Relaxed structures from a DFT study of Fe on S's site in free-standing monolayer 2H-MoS2

They can include metastable forms and reference structures, such as a clean host or a free molecule. Learned potentials proposed many of the starting structures, and made any amorphous part.

A slab (FeMo36S71, charge +2, net moment 2 μB), relaxed in HSE06:
108
Lattice="18.902 0 0 -9.451 16.3696 0 0 0 19" pbc="T T F"
S 0 1.818 7.754
S 3.159 1.832 7.801
S 15.74 1.826 7.791
S 1.591 4.547 7.802
S -1.588 4.557 7.793
S -0.001 7.28 7.843
S -7.872 15.443 7.792
S 7.876 15.445 7.791
S -4.72 15.456 7.843
S 4.719 15.456 7.846
S 6.302 1.827 7.863
S 9.449 1.824 7.872
S 12.603 1.831 7.861
S 4.727 4.548 7.862
S 11.028 4.548 7.874
S 14.17 4.548 7.86
S 7.877 4.553 7.876
S -3.155 7.27 7.858
S 3.159 7.271 7.864
S 6.307 7.272 7.877
S 9.448 7.273 7.88
S 12.598 7.277 7.874
S -4.733 9.999 7.869
S -1.577 10.006 7.861
S 1.584 10.001 7.861
S 4.73 9.998 7.872
S 7.878 10.003 7.875
S 11.027 9.999 7.874
S -6.307 12.729 7.858
S -3.149 12.728 7.861
S -0.001 12.73 7.862
S 3.154 12.732 7.861
S 6.312 12.726 7.861
S 9.449 12.725 7.86
S -1.572 15.467 7.861
S 1.578 15.462 7.861
Mo 0.002 0.019 9.296
Mo -1.557 2.72 9.298
Mo 1.547 2.711 9.314
Mo 3.128 0.017 9.357
Mo 6.289 0.001 9.402
Mo 9.458 -0.001 9.413
Mo 12.609 0.012 9.403
Mo 15.777 0.014 9.357
Mo 4.71 2.726 9.401
Mo 7.872 2.736 9.42
Mo 11.028 2.727 9.42
Mo 14.201 2.725 9.398
Mo 0.004 5.428 9.359
Mo 3.142 5.443 9.402
Mo 15.757 5.44 9.397
Mo 6.292 5.451 9.423
Mo 9.457 5.453 9.427
Mo 12.605 5.459 9.42
Mo -4.718 8.177 9.418
Mo -1.575 8.18 9.401
Mo 1.571 8.173 9.403
Mo 4.731 8.176 9.421
Mo 7.876 8.191 9.428
Mo 11.021 8.181 9.426
Mo -6.303 10.923 9.418
Mo -3.158 10.908 9.411
Mo 0.008 10.906 9.408
Mo 3.153 10.919 9.413
Mo 6.301 10.913 9.42
Mo 9.456 10.914 9.421
Mo -4.729 13.642 9.401
Mo 1.574 13.64 9.409
Mo 4.74 13.641 9.403
Mo -1.577 13.651 9.408
Mo 7.886 13.663 9.398
Mo 11.015 13.654 9.397
S 3.072 1.81 10.913
S 15.838 1.809 10.913
S -1.528 4.484 10.908
S 1.528 4.481 10.915
S -0.003 7.242 10.932
S -7.906 15.533 10.907
S -4.755 15.474 10.931
S 4.754 15.476 10.929
S 7.911 15.539 10.912
S 6.282 1.816 10.955
S 9.45 1.816 10.965
S 12.624 1.822 10.955
S 4.709 4.536 10.959
S 7.872 4.547 10.973
S 11.035 4.543 10.973
S 14.19 4.538 10.954
S -3.136 7.256 10.954
S 3.139 7.26 10.956
S 6.299 7.271 10.973
S 9.45 7.274 10.976
S 12.608 7.275 10.97
S -4.726 10.002 10.964
S -1.573 9.997 10.953
S 1.578 9.993 10.956
S 4.723 10.003 10.966
S 7.877 10.012 10.973
S 11.03 10.008 10.971
S -3.154 12.736 10.953
S -0.002 12.73 10.954
S 3.159 12.741 10.956
S 6.315 12.75 10.955
S 9.45 12.748 10.954
S -6.31 12.753 10.954
S -1.582 15.466 10.955
S 1.588 15.462 10.956
Fe -0.044 1.788 11.246

A slab (FeMo36S71, charge -1, net moment 5 μB), relaxed in r2SCAN+rVV10:
108
Lattice="19.0338 0 0 -9.5169 16.4837 0 0 0 19" pbc="T T F"
S 0.001 1.831 7.841
S 3.217 1.81 7.865
S 6.358 1.83 7.94
S 12.677 1.831 7.94
S 15.819 1.811 7.865
S -1.59 4.626 7.864
S 1.59 4.626 7.865
S 4.764 4.581 7.936
S 14.27 4.582 7.936
S -3.177 7.337 7.94
S 3.178 7.337 7.939
S 0 7.354 7.924
S -1.587 10.082 7.949
S 1.587 10.082 7.948
S -6.337 12.81 7.94
S -3.164 12.815 7.949
S 3.165 12.815 7.948
S 6.338 12.81 7.939
S 9.518 12.814 7.937
S -7.89 15.541 7.866
S 7.892 15.541 7.864
S -4.733 15.553 7.925
S -1.577 15.564 7.949
S 1.578 15.564 7.948
S 4.735 15.554 7.924
S 9.518 1.831 7.957
S 7.934 4.579 7.958
S 11.101 4.579 7.958
S 6.347 7.328 7.958
S 9.518 7.326 7.964
S 12.688 7.328 7.958
S -4.758 10.073 7.957
S 4.759 10.073 7.956
S 7.931 10.071 7.958
S 11.105 10.071 7.958
S 0 12.82 7.952
Mo 15.86 -0.001 9.445
Mo 1.609 2.759 9.359
Mo 17.427 2.76 9.359
Mo 0 5.497 9.446
Mo -6.341 16.482 9.447
Mo 9.517 16.458 9.359
Mo 4.751 2.737 9.475
Mo 7.929 2.745 9.51
Mo 11.106 2.745 9.51
Mo 14.284 2.738 9.474
Mo -3.159 5.492 9.474
Mo 3.16 5.492 9.474
Mo 6.341 5.492 9.506
Mo 9.517 5.493 9.517
Mo 12.694 5.492 9.506
Mo -4.755 8.24 9.51
Mo -1.585 8.246 9.494
Mo 1.586 8.246 9.494
Mo 4.756 8.24 9.509
Mo 7.93 8.242 9.517
Mo 11.105 8.242 9.517
Mo -6.343 10.992 9.51
Mo -3.17 10.99 9.51
Mo 0.001 10.99 9.507
Mo 3.171 10.99 9.509
Mo 6.344 10.992 9.509
Mo 9.518 10.994 9.506
Mo -7.926 13.748 9.475
Mo -4.754 13.734 9.495
Mo -1.584 13.735 9.508
Mo 1.585 13.735 9.507
Mo 4.755 13.734 9.494
Mo 7.927 13.748 9.474
Mo -3.168 16.481 9.495
Mo 0.001 16.481 9.509
Mo 3.169 16.481 9.494
S 3.097 1.824 10.998
S 12.712 1.828 11.05
S 15.939 1.825 10.997
S -1.542 4.515 10.997
S 1.543 4.516 10.996
S 4.734 4.565 11.036
S 14.3 4.564 11.036
S -3.158 7.308 11.05
S 0.001 7.307 11.03
S 3.159 7.308 11.05
S 6.353 12.841 11.05
S 9.517 12.848 11.036
S -7.962 15.637 10.998
S -4.774 15.577 11.031
S 4.776 15.577 11.03
S 7.964 15.636 10.996
S 6.324 1.828 11.051
S 9.518 1.829 11.065
S 7.923 4.575 11.067
S 11.112 4.575 11.067
S 6.338 7.321 11.066
S 9.517 7.326 11.073
S 12.697 7.32 11.067
S -4.756 10.074 11.066
S -1.584 10.068 11.061
S 1.585 10.068 11.061
S 4.757 10.074 11.065
S 7.932 10.082 11.066
S 11.103 10.082 11.067
S -6.352 12.841 11.051
S -3.175 12.824 11.061
S 0.001 12.82 11.064
S 3.177 12.824 11.061
S -1.59 15.569 11.061
S 1.592 15.569 11.061
Fe -0.001 1.832 11.159

A slab (FeMo36S71, charge -1, net moment 3 μB), relaxed in r2SCAN+rVV10:
108
Lattice="19.0338 0 0 -9.5169 16.4837 0 0 0 19" pbc="T T F"
S 0.001 1.84 7.829
S 3.235 1.814 7.85
S 15.801 1.813 7.849
S 6.367 1.83 7.936
S 12.669 1.83 7.936
S -1.591 4.606 7.877
S 1.594 4.612 7.872
S 4.772 4.587 7.934
S 14.266 4.585 7.938
S 0 7.337 7.936
S 3.181 7.333 7.947
S -4.728 15.549 7.919
S 4.725 15.547 7.915
S -7.915 15.563 7.886
S -1.576 15.558 7.947
S 1.575 15.557 7.946
S 7.912 15.558 7.88
S 9.518 1.831 7.954
S 7.938 4.584 7.96
S 11.1 4.584 7.961
S -3.179 7.33 7.951
S 6.351 7.336 7.966
S 9.519 7.335 7.975
S 12.686 7.334 7.969
S -4.763 10.075 7.97
S -1.588 10.072 7.959
S 1.587 10.072 7.958
S 4.763 10.075 7.967
S 7.935 10.082 7.973
S 11.101 10.082 7.975
S -6.349 12.821 7.956
S -3.168 12.81 7.955
S -0.001 12.811 7.956
S 3.166 12.809 7.953
S 6.347 12.819 7.953
S 9.518 12.83 7.956
Mo 1.632 2.722 9.346
Mo -0.011 0.049 9.4
Mo 3.192 0.01 9.444
Mo 15.841 0.005 9.441
Mo 17.406 2.709 9.352
Mo 4.762 2.738 9.468
Mo 7.933 2.745 9.509
Mo 11.103 2.745 9.509
Mo 14.275 2.735 9.47
Mo -3.164 5.479 9.48
Mo 0.003 5.477 9.453
Mo 3.168 5.483 9.476
Mo 6.346 5.495 9.509
Mo 9.519 5.497 9.522
Mo 12.692 5.493 9.512
Mo -4.755 8.239 9.521
Mo -1.584 8.234 9.505
Mo 1.586 8.235 9.503
Mo 4.757 8.241 9.518
Mo 7.932 8.25 9.529
Mo 11.104 8.249 9.53
Mo -6.346 11 9.525
Mo -3.171 10.987 9.519
Mo 0 10.983 9.515
Mo 3.17 10.986 9.517
Mo 6.346 11 9.522
Mo 9.517 11.008 9.525
Mo -4.754 13.739 9.501
Mo -1.584 13.731 9.51
Mo 1.583 13.731 9.508
Mo 4.753 13.737 9.497
Mo -7.934 13.768 9.494
Mo 7.931 13.765 9.491
Mo -3.165 16.48 9.491
Mo 0 16.479 9.507
Mo 3.164 16.479 9.49
S 3.112 1.823 10.998
S 6.329 1.827 11.048
S 12.706 1.825 11.048
S 15.923 1.813 11.001
S -1.547 4.475 10.986
S 1.554 4.481 10.986
S 4.743 4.561 11.038
S 14.294 4.558 11.041
S 0.001 7.287 11.039
S -4.768 15.581 11.034
S 4.767 15.578 11.031
S -7.959 15.679 11.001
S 7.95 15.673 11.004
S 9.518 1.826 11.064
S 7.926 4.574 11.069
S 11.11 4.573 11.07
S -3.158 7.297 11.059
S 3.161 7.299 11.056
S 6.34 7.322 11.074
S 9.518 7.328 11.083
S 12.696 7.32 11.077
S -4.756 10.075 11.077
S -1.584 10.06 11.069
S 1.585 10.06 11.068
S 4.757 10.075 11.074
S 7.931 10.089 11.081
S 11.103 10.089 11.083
S -3.174 12.825 11.066
S 0 12.817 11.067
S 3.174 12.824 11.064
S -6.353 12.855 11.062
S 6.351 12.852 11.059
S 9.515 12.866 11.06
S -1.59 15.568 11.059
S 1.59 15.567 11.059
Fe -0.001 1.868 11.171

A slab (FeMo36S71, charge -1, net moment 5 μB), relaxed in HSE06:
108
Lattice="18.902 0 0 -9.451 16.3696 0 0 0 19" pbc="T T F"
S 0 1.819 7.823
S 3.194 1.799 7.839
S 15.71 1.799 7.841
S -1.58 4.593 7.841
S 1.579 4.595 7.84
S -7.837 15.433 7.84
S 7.837 15.432 7.84
S 6.313 1.818 7.911
S 9.451 1.819 7.927
S 12.589 1.818 7.911
S 7.878 4.547 7.928
S 11.024 4.547 7.928
S 4.731 4.55 7.908
S 14.171 4.55 7.908
S -3.155 7.286 7.911
S 0 7.3 7.899
S 3.155 7.287 7.911
S 6.302 7.277 7.928
S 9.451 7.275 7.933
S 12.6 7.277 7.928
S -4.725 10.004 7.927
S -1.576 10.012 7.92
S 1.576 10.012 7.919
S 4.725 10.004 7.927
S 7.875 10.001 7.928
S 11.027 10.002 7.928
S -6.293 12.722 7.911
S -3.144 12.727 7.92
S 0 12.732 7.923
S 3.143 12.727 7.919
S 6.293 12.722 7.911
S 9.451 12.726 7.909
S -4.704 15.448 7.899
S 4.704 15.448 7.899
S -1.568 15.457 7.92
S 1.567 15.457 7.919
Mo 1.6 2.742 9.327
Mo 17.304 2.742 9.33
Mo 9.45 16.342 9.329
Mo 3.152 0 9.413
Mo 15.751 -0.001 9.413
Mo 4.72 2.72 9.438
Mo 14.182 2.72 9.438
Mo -3.141 5.456 9.439
Mo -0.001 5.458 9.413
Mo 3.14 5.456 9.438
Mo -7.871 13.651 9.439
Mo 7.871 13.65 9.438
Mo 7.874 2.726 9.472
Mo 11.028 2.726 9.472
Mo 6.297 5.455 9.468
Mo 9.451 5.455 9.478
Mo 12.604 5.455 9.468
Mo -4.723 8.184 9.472
Mo -1.575 8.189 9.458
Mo 1.575 8.189 9.458
Mo 4.723 8.184 9.472
Mo 7.875 8.185 9.478
Mo 11.027 8.185 9.478
Mo -6.3 10.916 9.472
Mo -3.149 10.914 9.472
Mo 0 10.914 9.47
Mo 3.149 10.914 9.472
Mo 6.3 10.916 9.472
Mo 9.451 10.917 9.468
Mo -4.722 13.639 9.458
Mo -1.574 13.641 9.47
Mo 1.574 13.641 9.47
Mo 4.722 13.639 9.458
Mo -3.147 16.368 9.458
Mo 0 16.367 9.472
Mo 3.147 16.367 9.458
S 3.083 1.815 10.957
S 6.281 1.816 11.005
S 9.451 1.817 11.019
S 12.621 1.816 11.005
S 15.819 1.815 10.957
S -1.538 4.491 10.957
S 1.538 4.49 10.956
S 4.704 4.535 10.992
S 7.868 4.544 11.02
S 11.033 4.544 11.02
S 14.198 4.535 10.992
S -3.138 7.26 11.005
S 0 7.257 10.987
S 3.138 7.26 11.005
S 6.294 7.271 11.02
S 9.451 7.275 11.025
S 12.608 7.271 11.02
S -4.724 10.004 11.019
S -1.574 9.999 11.016
S 1.574 9.999 11.016
S 4.724 10.005 11.019
S 7.876 10.011 11.02
S 11.025 10.011 11.02
S -3.154 12.735 11.016
S 0 12.732 11.018
S 3.154 12.735 11.016
S 6.308 12.75 11.005
S -6.308 12.75 11.006
S 9.451 12.756 10.992
S -7.906 15.522 10.957
S -4.741 15.469 10.987
S -1.58 15.461 11.016
S 1.58 15.461 11.015
S 4.741 15.469 10.986
S 7.906 15.52 10.956
Fe 0.008 1.817 11.177

A slab (FeMo36S71, charge -1, net moment 3 μB), relaxed in HSE06:
108
Lattice="18.902 0 0 -9.451 16.3696 0 0 0 19" pbc="T T F"
S 0.003 1.822 7.799
S 3.2 1.799 7.819
S 15.686 1.789 7.802
S -1.577 4.591 7.814
S 1.587 4.579 7.826
S -7.855 15.449 7.833
S 7.858 15.446 7.831
S 6.316 1.815 7.89
S 9.449 1.816 7.904
S 12.58 1.815 7.885
S 4.737 4.55 7.887
S 7.881 4.548 7.907
S 11.023 4.548 7.906
S 14.168 4.551 7.884
S -3.156 7.281 7.892
S 0.002 7.293 7.877
S 3.159 7.282 7.892
S 6.306 7.279 7.909
S 9.453 7.279 7.916
S 12.599 7.28 7.91
S -4.727 10.004 7.911
S -1.576 10.006 7.901
S 1.577 10.007 7.9
S 4.729 10.004 7.909
S 7.879 10.006 7.912
S 11.027 10.006 7.913
S -6.299 12.729 7.899
S -3.146 12.724 7.902
S -0.001 12.726 7.903
S 3.144 12.723 7.899
S 6.3 12.727 7.895
S 9.453 12.734 7.897
S -4.703 15.446 7.877
S 4.701 15.442 7.873
S -1.568 15.452 7.898
S 1.565 15.452 7.896
Mo 0.001 0.014 9.337
Mo 1.608 2.715 9.313
Mo 17.276 2.718 9.283
Mo 3.16 0.005 9.396
Mo 15.743 0.003 9.387
Mo 4.726 2.719 9.418
Mo 11.025 2.725 9.449
Mo 14.174 2.717 9.411
Mo -3.141 5.447 9.416
Mo 0.006 5.449 9.389
Mo 3.148 5.45 9.419
Mo 6.301 5.455 9.448
Mo 12.604 5.454 9.447
Mo -1.573 8.181 9.437
Mo 1.576 8.183 9.437
Mo -4.722 13.641 9.441
Mo -1.574 13.637 9.45
Mo 1.574 13.637 9.448
Mo 4.722 13.639 9.437
Mo -7.876 13.661 9.43
Mo 7.876 13.658 9.426
Mo -3.145 16.365 9.437
Mo 0 16.364 9.449
Mo 3.144 16.365 9.433
Mo 7.876 2.725 9.45
Mo 9.452 5.456 9.458
Mo -4.722 8.182 9.454
Mo 4.725 8.183 9.453
Mo 7.877 8.188 9.461
Mo 11.028 8.188 9.461
Mo -6.3 10.919 9.457
Mo -3.148 10.911 9.454
Mo 0.001 10.909 9.45
Mo 3.15 10.911 9.452
Mo 6.302 10.919 9.455
Mo 9.452 10.922 9.455
S 3.092 1.81 10.943
S 15.811 1.809 10.931
S -1.533 4.46 10.92
S 1.545 4.477 10.926
S -7.903 15.54 10.944
S 7.9 15.533 10.936
S 6.285 1.814 10.985
S 9.451 1.814 10.997
S 12.617 1.813 10.981
S 4.71 4.533 10.974
S 7.871 4.542 11
S 11.033 4.542 10.999
S 14.196 4.53 10.969
S 0.002 7.246 10.965
S -3.136 7.251 10.984
S 3.14 7.256 10.985
S 6.296 7.271 11.001
S 9.452 7.276 11.007
S 12.608 7.269 11.002
S -4.723 10.003 11.002
S -1.572 9.992 10.996
S 1.575 9.993 10.995
S 4.725 10.004 11
S 7.877 10.014 11.004
S 11.026 10.013 11.006
S -3.152 12.733 10.997
S 0.001 12.728 10.997
S 3.153 12.733 10.995
S -6.308 12.755 10.99
S 6.308 12.754 10.987
S 9.451 12.763 10.983
S -4.737 15.469 10.971
S -1.578 15.458 10.994
S 1.58 15.458 10.992
S 4.738 15.469 10.963
Fe -0.056 1.941 11.201

A slab (FeMo36S71, charge -1, net moment 3 μB), relaxed in HSE06:
108
Lattice="18.902 0 0 -9.451 16.3696 0 0 0 19" pbc="T T F"
S 0.002 1.818 7.8
S 3.186 1.803 7.825
S 15.696 1.792 7.805
S -1.579 4.608 7.805
S 1.583 4.57 7.831
S -7.845 15.438 7.825
S 7.86 15.442 7.832
S 6.31 1.817 7.893
S 9.449 1.818 7.905
S 12.585 1.817 7.886
S 4.731 4.547 7.891
S 7.876 4.547 7.909
S 11.021 4.548 7.905
S 14.167 4.552 7.88
S -3.157 7.29 7.886
S 0.004 7.297 7.876
S 3.157 7.279 7.894
S 6.302 7.276 7.91
S 9.45 7.276 7.914
S 12.598 7.28 7.905
S -4.726 10.006 7.905
S -1.573 10.011 7.897
S 1.579 10.009 7.9
S 4.728 10.002 7.909
S 7.877 10.003 7.911
S 11.027 10.004 7.909
S -6.295 12.725 7.893
S -3.142 12.726 7.898
S 0.003 12.73 7.902
S 3.148 12.726 7.9
S 6.301 12.725 7.894
S 9.454 12.728 7.892
S -4.7 15.446 7.874
S 4.709 15.446 7.876
S -1.566 15.455 7.898
S 1.57 15.455 7.897
Mo 0.022 -0.001 9.33
Mo 1.589 2.709 9.329
Mo 17.287 2.75 9.276
Mo 15.754 0.003 9.388
Mo 4.718 2.718 9.423
Mo 11.027 2.726 9.449
Mo 14.179 2.721 9.41
Mo 3.143 5.448 9.423
Mo -3.143 5.457 9.41
Mo -0.001 5.453 9.388
Mo 12.603 5.456 9.444
Mo -4.723 8.185 9.449
Mo -1.574 8.186 9.434
Mo 1.576 8.185 9.438
Mo -3.147 10.913 9.45
Mo 0.002 10.912 9.449
Mo -4.719 13.639 9.437
Mo -1.571 13.639 9.448
Mo 1.577 13.639 9.449
Mo 4.726 13.64 9.438
Mo -7.871 13.654 9.424
Mo 7.88 13.653 9.424
Mo -6.292 16.365 9.395
Mo -3.145 16.365 9.437
Mo 0.002 16.366 9.449
Mo 3.149 16.368 9.434
Mo 7.873 2.725 9.452
Mo 6.297 5.452 9.451
Mo 9.45 5.455 9.458
Mo 4.723 8.182 9.454
Mo 7.875 8.186 9.46
Mo 11.027 8.187 9.458
Mo -6.299 10.917 9.452
Mo 3.151 10.913 9.452
Mo 6.302 10.917 9.454
Mo 9.453 10.919 9.452
S 3.084 1.801 10.945
S 15.827 1.821 10.923
S -1.539 4.48 10.923
S 1.536 4.48 10.932
S -7.894 15.528 10.945
S 7.914 15.528 10.932
S 6.282 1.813 10.986
S 9.452 1.815 10.998
S 12.622 1.817 10.98
S 4.705 4.532 10.978
S 7.87 4.542 11.001
S 11.034 4.543 10.998
S 14.197 4.535 10.965
S -3.138 7.258 10.98
S 0 7.251 10.964
S 3.138 7.256 10.987
S 6.295 7.27 11.003
S 9.452 7.275 11.006
S 12.609 7.271 10.998
S -4.722 10.004 10.998
S -1.572 9.996 10.993
S 1.575 9.996 10.995
S 4.725 10.004 11.001
S 7.878 10.012 11.003
S 11.028 10.012 11.002
S -3.15 12.734 10.994
S 0.003 12.73 10.997
S 3.156 12.736 10.995
S -6.305 12.751 10.986
S 6.311 12.753 10.987
S 9.454 12.758 10.979
S -4.735 15.466 10.969
S -1.577 15.459 10.993
S 1.583 15.461 10.993
S 4.746 15.472 10.964
Fe -0.101 1.881 11.2

A slab (FeMo36S71, charge -2, net moment 4 μB), relaxed in r2SCAN+rVV10:
108
Lattice="19.0338 0 0 -9.5169 16.4837 0 0 0 19" pbc="T T F"
S 0.005 1.836 7.854
S 3.223 1.812 7.88
S 15.816 1.806 7.878
S -1.585 4.628 7.885
S 1.594 4.631 7.883
S 0.001 7.357 7.941
S -7.89 15.548 7.888
S 4.717 15.543 7.925
S 7.886 15.539 7.878
S -4.727 15.551 7.938
S 6.362 1.83 7.96
S 9.519 1.83 7.978
S 12.678 1.83 7.959
S 4.768 4.584 7.956
S 7.937 4.58 7.982
S 11.104 4.579 7.983
S 14.274 4.581 7.958
S -3.176 7.338 7.963
S 3.18 7.341 7.96
S 6.349 7.33 7.982
S 9.52 7.328 7.991
S 12.69 7.328 7.984
S -4.758 10.074 7.981
S -1.587 10.082 7.971
S 1.586 10.082 7.969
S 4.759 10.074 7.978
S 7.932 10.074 7.983
S 11.106 10.073 7.985
S -6.338 12.813 7.963
S -3.164 12.814 7.971
S -0.002 12.818 7.972
S 3.16 12.811 7.966
S 6.338 12.81 7.96
S 9.518 12.818 7.958
S -1.577 15.561 7.968
S 1.573 15.56 7.966
Mo 17.427 2.749 9.372
Mo 1.622 2.763 9.369
Mo 9.503 16.471 9.376
Mo 4.755 2.737 9.491
Mo 7.931 2.744 9.531
Mo 11.108 2.742 9.531
Mo 14.287 2.732 9.491
Mo -3.155 5.493 9.493
Mo 0.004 5.504 9.465
Mo 3.162 5.497 9.491
Mo 6.342 5.493 9.527
Mo 9.52 5.493 9.542
Mo 12.698 5.49 9.529
Mo -4.752 8.242 9.534
Mo -1.583 8.247 9.515
Mo 1.585 8.248 9.514
Mo 4.756 8.243 9.532
Mo 7.931 8.245 9.542
Mo 11.107 8.244 9.543
Mo -6.342 10.995 9.534
Mo -3.17 10.99 9.532
Mo 0 10.991 9.528
Mo 3.168 10.989 9.529
Mo 6.343 10.994 9.532
Mo 9.518 10.999 9.529
Mo -4.751 13.737 9.515
Mo -1.584 13.734 9.528
Mo 1.581 13.733 9.526
Mo 4.747 13.734 9.509
Mo -7.925 13.755 9.493
Mo 7.923 13.753 9.491
Mo -6.327 16.482 9.464
Mo -3.166 16.478 9.513
Mo -0.001 16.478 9.529
Mo 3.165 16.474 9.508
Mo 6.317 16.465 9.456
S 3.095 1.828 11.012
S 15.952 1.809 11.007
S -1.533 4.5 11.007
S 1.546 4.51 11.01
S 4.764 15.57 11.049
S -7.971 15.66 11.005
S 7.957 15.658 11.008
Fe -0.009 1.821 11.146
S 6.324 1.825 11.069
S 9.519 1.826 11.085
S 12.716 1.821 11.067
S 4.733 4.564 11.053
S 7.924 4.574 11.088
S 11.116 4.572 11.088
S 14.309 4.558 11.055
S -3.153 7.307 11.072
S 0.002 7.307 11.051
S 3.158 7.31 11.07
S 6.337 7.321 11.088
S 9.519 7.327 11.097
S 12.701 7.319 11.09
S -4.755 10.076 11.089
S -1.583 10.068 11.083
S 1.584 10.068 11.081
S 4.756 10.077 11.086
S 7.932 10.087 11.089
S 11.103 10.086 11.09
S -6.352 12.849 11.071
S -3.175 12.825 11.082
S 0 12.82 11.085
S 3.173 12.824 11.079
S 6.349 12.848 11.068
S 9.516 12.861 11.055
S -4.77 15.577 11.052
S -1.591 15.568 11.081
S 1.59 15.566 11.078

A slab (FeMo36S71, charge -2, net moment 2 μB), relaxed in r2SCAN+rVV10:
108
Lattice="19.0338 0 0 -9.5169 16.4837 0 0 0 19" pbc="T T F"
S 0.035 1.812 7.903
S 3.22 1.825 7.926
S 1.6 4.704 7.854
S -7.904 15.536 7.928
S 7.824 15.491 7.852
S 6.362 1.835 8.011
S 9.531 1.835 8.037
S 12.71 1.837 8.027
S 15.89 1.827 7.979
S -1.569 4.555 7.979
S 4.784 4.583 7.98
S 7.955 4.575 8.024
S 11.129 4.572 8.044
S 14.304 4.562 8.039
S -3.168 7.305 8.028
S 6.36 7.328 8.001
S 9.539 7.314 8.03
S 12.708 7.308 8.044
S -0.012 7.373 7.97
S 3.183 7.374 7.966
S -4.756 10.06 8.038
S -1.602 10.087 8.017
S 1.569 10.098 7.99
S 4.75 10.077 7.988
S 7.937 10.06 8.001
S 11.118 10.055 8.025
S -6.34 12.806 8.012
S -3.183 12.823 8.028
S -0.021 12.831 8.015
S 3.141 12.82 7.989
S 6.307 12.786 7.966
S 9.526 12.799 7.981
S -4.756 15.566 8.008
S -1.593 15.574 8.027
S 1.564 15.573 8.016
S 4.708 15.552 7.968
Mo 1.629 2.884 9.366
Mo 9.408 16.382 9.367
Mo 3.148 0.019 9.518
Mo -1.485 2.687 9.511
Mo 4.755 2.746 9.53
Mo 0.031 5.522 9.495
Mo 3.168 5.535 9.494
Mo 1.586 8.264 9.531
Mo 4.759 8.253 9.542
Mo 3.161 10.994 9.546
Mo 6.334 10.982 9.542
Mo -7.933 13.744 9.53
Mo 4.737 13.723 9.53
Mo 7.891 13.72 9.494
Mo 6.333 16.439 9.493
Mo 6.333 0.009 9.571
Mo 9.511 0 9.583
Mo 7.933 2.748 9.582
Mo 11.125 2.741 9.592
Mo 14.325 2.723 9.572
Mo -3.127 5.463 9.572
Mo 6.35 5.498 9.552
Mo 9.532 5.489 9.589
Mo 12.719 5.477 9.599
Mo -4.743 8.226 9.593
Mo -1.582 8.249 9.561
Mo 7.939 8.238 9.565
Mo 11.115 8.232 9.589
Mo -6.345 10.989 9.583
Mo -3.177 10.994 9.584
Mo -0.008 10.998 9.564
Mo 9.516 10.984 9.552
Mo -4.773 13.742 9.572
Mo -1.597 13.742 9.579
Mo 1.573 13.737 9.563
Mo 3.167 16.475 9.56
S 1.577 4.589 11.035
S 7.911 15.57 11.036
Fe 0.521 1.525 11.106
S 6.316 1.842 11.12
S 9.522 1.83 11.139
S 12.73 1.813 11.129
S 15.984 1.772 11.077
S 3.042 1.873 11.054
S -1.475 4.499 11.078
S 14.333 4.545 11.136
S 4.732 4.589 11.069
S 7.923 4.584 11.128
S 11.122 4.569 11.148
S -3.137 7.299 11.13
S 0.017 7.323 11.083
S 3.167 7.333 11.081
S 6.336 7.328 11.106
S 9.518 7.325 11.136
S 12.706 7.314 11.148
S -4.756 10.07 11.14
S -1.583 10.074 11.125
S 1.585 10.075 11.104
S 4.752 10.076 11.099
S 7.925 10.08 11.107
S 11.093 10.079 11.128
S -6.37 12.843 11.121
S -3.189 12.831 11.133
S -0.005 12.822 11.125
S 3.168 12.819 11.104
S 6.333 12.821 11.081
S 9.495 12.841 11.07
S -4.801 15.593 11.101
S -1.603 15.576 11.133
S 1.586 15.563 11.125
S 4.766 15.552 11.082
S -8.036 15.671 11.053
